Relaxed surfaces of BeZnTe2 (R3m)

Miller indices refer to the conventional cell with roughly a = 4.1 Å, c = 20.3 Å. A slab's termination, or an adsorbate's site, needn't be the most stable one. Unless it was free, the lattice is the bulk crystal's, which may come from another functional.

A (11-20) slab (7 Be, 14 Te and 7 Zn atoms), relaxed in r2SCAN+rVV10:
28
Lattice="7.181 0 0 2.3937 6.7892 0 0 0 26.6978" pbc="T T F"
Te 2.331 4.379 6.777
Te 4.779 0.7 7.161
Zn 4.469 3.217 7.557
Be 9.315 6.565 7.712
Zn 1.303 3.44 9.011
Be 3.653 0.021 9.231
Te 6.057 4.379 9.183
Te 1.268 0.795 9.271
Te 2.438 4.36 11.217
Be 0.049 0.019 11.317
Te 4.838 0.767 11.306
Zn 4.854 3.39 11.272
Be 3.647 0.018 13.349
Te 1.255 0.767 13.349
Zn 1.269 3.398 13.349
Te 6.043 4.373 13.349
Be 0.049 0.019 15.381
Te 4.838 0.767 15.392
Zn 4.854 3.39 15.425
Te 2.438 4.36 15.481
Te 1.268 0.795 17.427
Be 3.653 0.021 17.467
Te 6.057 4.379 17.515
Zn 1.303 3.44 17.687
Be 9.315 6.565 18.985
Zn 4.469 3.217 19.141
Te 4.779 0.7 19.537
Te 2.331 4.379 19.92

A (01-18) slab (7 Be, 14 Te and 7 Zn atoms), relaxed in r2SCAN+rVV10 with the first 12 atoms held:
28
Lattice="4.1459 0 0 0 11.7374 0 0 0 26.8901" pbc="T T F"
Zn 2.073 2.942 11.343
Te 0 10.236 11.284
Be 2.073 8.824 11.363
Te 0 4.487 11.453
Zn 0 0.013 13.42
Be 0 5.896 13.44
Te 2.073 7.307 13.36
Te 2.073 1.558 13.53
Te 0 4.378 15.437
Be 2.073 2.967 15.516
Zn 2.073 8.822 15.497
Te 0 10.366 15.606
Te 0 10.673 7.003
Te 0 4.222 7.142
Zn 2.073 9.36 7.661
Be 2.073 3.179 7.808
Zn 0 5.84 9.205
Be 0 11.693 9.231
Te 2.073 1.329 9.303
Te 2.073 7.431 9.331
Te 2.073 1.452 17.451
Be 0 0.073 17.578
Zn 0 5.775 17.734
Te 2.073 7.384 17.703
Be 2.073 9.339 19.052
Zn 2.073 3.276 19.256
Te 0 10.457 19.613
Te 0 4.513 20.044
